Relaxed surfaces of Ni21B6Sb2 (Fm-3m)

Miller indices refer to the conventional cell with roughly a = 10.6 Å. A slab's termination, or an adsorbate's site, needn't be the most stable one. Unless it was free, the lattice is the bulk crystal's, which may come from another functional.

A (100) slab with H added as an adsorbate (12 B, 1 H, 42 Ni and 4 Sb atoms), relaxed in RPBE with the first 39 atoms held:
59
Lattice="7.5612 0 0 0 7.5612 0 0 0 25.4418" pbc="T T F"
Sb 0 3.781 6.279
B 0 0 6.759
Ni 1.318 1.414 7.001
Ni 6.243 1.414 7.001
Ni 1.318 6.148 7.001
Ni 6.243 6.148 7.001
Ni 3.781 1.822 7.559
Ni 2.209 3.781 7.625
Ni 5.352 3.781 7.625
Ni 3.781 5.739 7.559
Ni 0 0 8.773
Ni 2.538 0 8.771
Ni 5.023 0 8.771
B 2.077 2.057 8.783
B 5.485 2.057 8.783
Ni 0 2.567 8.82
Ni 0 4.994 8.82
B 2.077 5.505 8.783
B 5.485 5.505 8.783
Ni 3.781 2.066 10.025
Ni 3.781 5.496 10.025
Ni 2.012 3.781 10.076
Ni 5.549 3.781 10.076
Ni 1.277 1.272 10.577
Ni 6.284 1.272 10.577
Ni 1.277 6.289 10.577
Ni 6.284 6.289 10.577
B 3.781 3.781 11.259
Sb 3.781 0 11.422
Sb 0 3.781 11.519
B 0 0 11.683
Ni 2.503 2.509 12.365
Ni 5.058 2.509 12.365
Ni 2.503 5.052 12.365
Ni 5.058 5.052 12.365
Ni 1.768 0 12.865
Ni 5.793 0 12.865
Ni 0 1.715 12.917
Ni 0 5.846 12.917
Ni 3.781 1.209 14.125
Ni 3.781 6.353 14.137
B 1.71 1.724 14.158
B 5.851 1.724 14.158
Ni 1.243 3.77 14.166
Ni 3.781 3.78 14.167
Ni 6.318 3.77 14.166
B 1.707 5.831 14.158
B 5.855 5.831 14.158
Ni 1.56 7.553 15.331
Ni 6.001 7.553 15.331
Ni 0 1.951 15.39
Ni 0 5.565 15.381
Ni 2.47 2.365 15.947
Ni 5.091 2.365 15.947
Ni 2.464 5.18 15.94
Ni 5.097 5.18 15.94
H 0 0.366 16.058
B 3.781 3.774 16.188
Sb 3.781 7.554 16.669

A (100) slab with H added as an adsorbate (12 B, 1 H, 42 Ni and 4 Sb atoms), relaxed in RPBE with the first 39 atoms held:
59
Lattice="7.5612 0 0 0 7.5612 0 0 0 25.4418" pbc="T T F"
Sb 0 3.781 6.279
B 0 0 6.759
Ni 1.318 1.414 7.001
Ni 6.243 1.414 7.001
Ni 1.318 6.148 7.001
Ni 6.243 6.148 7.001
Ni 3.781 1.822 7.559
Ni 2.209 3.781 7.625
Ni 5.352 3.781 7.625
Ni 3.781 5.739 7.559
Ni 0 0 8.773
Ni 2.538 0 8.771
Ni 5.023 0 8.771
B 2.077 2.057 8.783
B 5.485 2.057 8.783
Ni 0 2.567 8.82
Ni 0 4.994 8.82
B 2.077 5.505 8.783
B 5.485 5.505 8.783
Ni 3.781 2.066 10.025
Ni 3.781 5.496 10.025
Ni 2.012 3.781 10.076
Ni 5.549 3.781 10.076
Ni 1.277 1.272 10.577
Ni 6.284 1.272 10.577
Ni 1.277 6.289 10.577
Ni 6.284 6.289 10.577
B 3.781 3.781 11.259
Sb 3.781 0 11.422
Sb 0 3.781 11.519
B 0 0 11.683
Ni 2.503 2.509 12.365
Ni 5.058 2.509 12.365
Ni 2.503 5.052 12.365
Ni 5.058 5.052 12.365
Ni 1.768 0 12.865
Ni 5.793 0 12.865
Ni 0 1.715 12.917
Ni 0 5.846 12.917
Ni 3.781 1.213 14.13
Ni 3.781 6.348 14.13
B 1.711 1.733 14.158
B 5.85 1.733 14.158
Ni 1.23 3.781 14.189
Ni 3.781 3.781 14.169
Ni 6.332 3.781 14.189
B 1.711 5.828 14.158
B 5.85 5.828 14.158
Ni 1.643 0 15.328
Ni 5.919 0 15.328
Ni 0 1.883 15.383
Ni 0 5.678 15.383
H 0 0 15.942
Ni 2.463 2.381 15.948
Ni 5.098 2.381 15.948
Ni 2.463 5.18 15.948
Ni 5.098 5.18 15.948
B 3.781 3.781 16.194
Sb 3.781 0 16.715

A (100) slab with H added as an adsorbate (12 B, 1 H, 42 Ni and 4 Sb atoms), relaxed in RPBE with the first 39 atoms held:
59
Lattice="7.5612 0 0 0 7.5612 0 0 0 25.4418" pbc="T T F"
Sb 0 3.781 6.279
B 0 0 6.759
Ni 1.318 1.414 7.001
Ni 6.243 1.414 7.001
Ni 1.318 6.148 7.001
Ni 6.243 6.148 7.001
Ni 3.781 1.822 7.559
Ni 2.209 3.781 7.625
Ni 5.352 3.781 7.625
Ni 3.781 5.739 7.559
Ni 0 0 8.773
Ni 2.538 0 8.771
Ni 5.023 0 8.771
B 2.077 2.057 8.783
B 5.485 2.057 8.783
Ni 0 2.567 8.82
Ni 0 4.994 8.82
B 2.077 5.505 8.783
B 5.485 5.505 8.783
Ni 3.781 2.066 10.025
Ni 3.781 5.496 10.025
Ni 2.012 3.781 10.076
Ni 5.549 3.781 10.076
Ni 1.277 1.272 10.577
Ni 6.284 1.272 10.577
Ni 1.277 6.289 10.577
Ni 6.284 6.289 10.577
B 3.781 3.781 11.259
Sb 3.781 0 11.422
Sb 0 3.781 11.519
B 0 0 11.683
Ni 2.503 2.509 12.365
Ni 5.058 2.509 12.365
Ni 2.503 5.052 12.365
Ni 5.058 5.052 12.365
Ni 1.768 0 12.865
Ni 5.793 0 12.865
Ni 0 1.715 12.917
Ni 0 5.846 12.917
Ni 3.784 1.209 14.116
B 1.724 1.732 14.13
Ni 1.245 3.788 14.15
Ni 3.776 6.35 14.135
B 5.866 1.719 14.166
Ni 3.771 3.77 14.174
Ni 6.318 3.761 14.167
B 5.852 5.822 14.154
B 1.7 5.855 14.17
Ni 6.013 7.538 15.301
Ni 1.567 0.021 15.355
Ni 0.023 1.963 15.386
Ni -0.001 5.576 15.379
Ni 5.075 2.343 15.945
Ni 2.464 5.193 15.945
Ni 5.091 5.158 15.93
Ni 2.43 2.326 15.976
B 3.754 3.754 16.181
H 1.054 1.305 16.521
Sb 3.844 7.514 16.66

A (100) slab with H added as an adsorbate (12 B, 1 H, 42 Ni and 4 Sb atoms), relaxed in RPBE with the first 39 atoms held:
59
Lattice="7.5612 0 0 0 7.5612 0 0 0 25.4418" pbc="T T F"
Sb 0 3.781 6.279
B 0 0 6.759
Ni 1.318 1.414 7.001
Ni 6.243 1.414 7.001
Ni 1.318 6.148 7.001
Ni 6.243 6.148 7.001
Ni 3.781 1.822 7.559
Ni 2.209 3.781 7.625
Ni 5.352 3.781 7.625
Ni 3.781 5.739 7.559
Ni 0 0 8.773
Ni 2.538 0 8.771
Ni 5.023 0 8.771
B 2.077 2.057 8.783
B 5.485 2.057 8.783
Ni 0 2.567 8.82
Ni 0 4.994 8.82
B 2.077 5.505 8.783
B 5.485 5.505 8.783
Ni 3.781 2.066 10.025
Ni 3.781 5.496 10.025
Ni 2.012 3.781 10.076
Ni 5.549 3.781 10.076
Ni 1.277 1.272 10.577
Ni 6.284 1.272 10.577
Ni 1.277 6.289 10.577
Ni 6.284 6.289 10.577
B 3.781 3.781 11.259
Sb 3.781 0 11.422
Sb 0 3.781 11.519
B 0 0 11.683
Ni 2.503 2.509 12.365
Ni 5.058 2.509 12.365
Ni 2.503 5.052 12.365
Ni 5.058 5.052 12.365
Ni 1.768 0 12.865
Ni 5.793 0 12.865
Ni 0 1.715 12.917
Ni 0 5.846 12.917
Ni 3.781 1.213 14.123
Ni 3.781 6.348 14.123
B 1.699 1.72 14.151
B 5.862 1.72 14.151
Ni 1.244 3.781 14.172
Ni 6.317 3.781 14.172
B 1.699 5.841 14.151
B 5.862 5.841 14.151
Ni 3.781 3.781 14.253
Ni 1.535 0 15.318
Ni 6.026 0 15.318
Ni 0 1.968 15.383
Ni 0 5.593 15.383
Ni 2.46 2.354 15.905
Ni 5.101 2.354 15.905
Ni 2.46 5.207 15.905
Ni 5.101 5.207 15.905
B 3.781 3.781 16.387
Sb 3.781 0 16.63
H 3.781 3.781 17.627

A (100) slab with OH added as an adsorbate (12 B, 1 H, 42 Ni, 1 O and 4 Sb atoms), relaxed in RPBE with the first 39 atoms held:
60
Lattice="7.5612 0 0 0 7.5612 0 0 0 25.4418" pbc="T T F"
Sb 0 3.781 6.279
B 0 0 6.759
Ni 1.318 1.414 7.001
Ni 6.243 1.414 7.001
Ni 1.318 6.148 7.001
Ni 6.243 6.148 7.001
Ni 3.781 1.822 7.559
Ni 2.209 3.781 7.625
Ni 5.352 3.781 7.625
Ni 3.781 5.739 7.559
Ni 0 0 8.773
Ni 2.538 0 8.771
Ni 5.023 0 8.771
B 2.077 2.057 8.783
B 5.485 2.057 8.783
Ni 0 2.567 8.82
Ni 0 4.994 8.82
B 2.077 5.505 8.783
B 5.485 5.505 8.783
Ni 3.781 2.066 10.025
Ni 3.781 5.496 10.025
Ni 2.012 3.781 10.076
Ni 5.549 3.781 10.076
Ni 1.277 1.272 10.577
Ni 6.284 1.272 10.577
Ni 1.277 6.289 10.577
Ni 6.284 6.289 10.577
B 3.781 3.781 11.259
Sb 3.781 0 11.422
Sb 0 3.781 11.519
B 0 0 11.683
Ni 2.503 2.509 12.365
Ni 5.058 2.509 12.365
Ni 2.503 5.052 12.365
Ni 5.058 5.052 12.365
Ni 1.768 0 12.865
Ni 5.793 0 12.865
Ni 0 1.715 12.917
Ni 0 5.846 12.917
Ni 3.781 1.227 14.14
Ni 3.781 3.781 14.139
Ni 3.781 6.333 14.137
B 1.693 1.715 14.159
B 5.867 1.717 14.161
Ni 1.239 3.78 14.169
Ni 6.322 3.782 14.169
B 1.693 5.844 14.161
B 5.869 5.847 14.16
Ni 1.655 0 15.326
Ni 5.907 0.001 15.326
Ni 0.001 1.912 15.371
Ni 7.56 5.651 15.37
Ni 2.523 2.488 15.896
Ni 5.041 2.489 15.897
Ni 2.519 5.074 15.897
Ni 5.038 5.073 15.901
Sb 3.781 7.539 16.699
B 3.778 3.782 16.987
O 3.783 3.835 18.369
H 3.593 2.986 18.805

A (100) slab with OH added as an adsorbate (12 B, 1 H, 42 Ni, 1 O and 4 Sb atoms), relaxed in RPBE with the first 39 atoms held:
60
Lattice="7.5612 0 0 0 7.5612 0 0 0 25.4418" pbc="T T F"
Sb 0 3.781 6.279
B 0 0 6.759
Ni 1.318 1.414 7.001
Ni 6.243 1.414 7.001
Ni 1.318 6.148 7.001
Ni 6.243 6.148 7.001
Ni 3.781 1.822 7.559
Ni 2.209 3.781 7.625
Ni 5.352 3.781 7.625
Ni 3.781 5.739 7.559
Ni 0 0 8.773
Ni 2.538 0 8.771
Ni 5.023 0 8.771
B 2.077 2.057 8.783
B 5.485 2.057 8.783
Ni 0 2.567 8.82
Ni 0 4.994 8.82
B 2.077 5.505 8.783
B 5.485 5.505 8.783
Ni 3.781 2.066 10.025
Ni 3.781 5.496 10.025
Ni 2.012 3.781 10.076
Ni 5.549 3.781 10.076
Ni 1.277 1.272 10.577
Ni 6.284 1.272 10.577
Ni 1.277 6.289 10.577
Ni 6.284 6.289 10.577
B 3.781 3.781 11.259
Sb 3.781 0 11.422
Sb 0 3.781 11.519
B 0 0 11.683
Ni 2.503 2.509 12.365
Ni 5.058 2.509 12.365
Ni 2.503 5.052 12.365
Ni 5.058 5.052 12.365
Ni 1.768 0 12.865
Ni 5.793 0 12.865
Ni 0 1.715 12.917
Ni 0 5.846 12.917
Ni 1.226 3.788 14.119
B 1.714 5.832 14.148
Ni 3.791 6.356 14.113
Ni 3.755 1.235 14.159
B 1.717 1.735 14.156
B 5.875 1.726 14.17
Ni 3.768 3.782 14.176
Ni 6.312 3.781 14.169
B 5.855 5.833 14.151
Ni 1.612 7.538 15.286
Ni 5.989 7.547 15.298
Ni 0.016 1.965 15.418
Ni 0.008 5.612 15.365
Ni 5.07 2.35 15.944
Ni 2.476 5.203 15.93
Ni 5.1 5.183 15.932
Ni 2.4 2.393 16.046
B 3.778 3.775 16.181
Sb 3.81 7.511 16.658
O 0.791 2.314 17.166
H 0.522 3.222 17.394

A (100) slab (12 B, 42 Ni and 4 Sb atoms), relaxed in RPBE with the first 39 atoms held:
58
Lattice="7.5612 0 0 0 7.5612 0 0 0 25.4418" pbc="T T F"
Sb 0 3.781 6.279
B 0 0 6.759
Ni 1.318 1.414 7.001
Ni 6.243 1.414 7.001
Ni 1.318 6.148 7.001
Ni 6.243 6.148 7.001
Ni 3.781 1.822 7.559
Ni 2.209 3.781 7.625
Ni 5.352 3.781 7.625
Ni 3.781 5.739 7.559
Ni 0 0 8.773
Ni 2.538 0 8.771
Ni 5.023 0 8.771
B 2.077 2.057 8.783
B 5.485 2.057 8.783
Ni 0 2.567 8.82
Ni 0 4.994 8.82
B 2.077 5.505 8.783
B 5.485 5.505 8.783
Ni 3.781 2.066 10.025
Ni 3.781 5.496 10.025
Ni 2.012 3.781 10.076
Ni 5.549 3.781 10.076
Ni 1.277 1.272 10.577
Ni 6.284 1.272 10.577
Ni 1.277 6.289 10.577
Ni 6.284 6.289 10.577
B 3.781 3.781 11.259
Sb 3.781 0 11.422
Sb 0 3.781 11.519
B 0 0 11.683
Ni 2.503 2.509 12.365
Ni 5.058 2.509 12.365
Ni 2.503 5.052 12.365
Ni 5.058 5.052 12.365
Ni 1.768 0 12.865
Ni 5.793 0 12.865
Ni 0 1.715 12.917
Ni 0 5.846 12.917
Ni 3.781 1.213 14.121
Ni 3.781 6.348 14.121
B 1.704 1.724 14.158
B 5.857 1.724 14.158
Ni 1.242 3.781 14.169
Ni 3.781 3.781 14.168
Ni 6.319 3.781 14.169
B 1.704 5.837 14.158
B 5.857 5.837 14.158
Ni 1.574 0 15.317
Ni 5.987 0 15.317
Ni 0 1.956 15.381
Ni 0 5.605 15.381
Ni 2.463 2.368 15.939
Ni 5.098 2.368 15.939
Ni 2.463 5.194 15.939
Ni 5.098 5.194 15.939
B 3.78 3.781 16.182
Sb 3.781 0 16.662
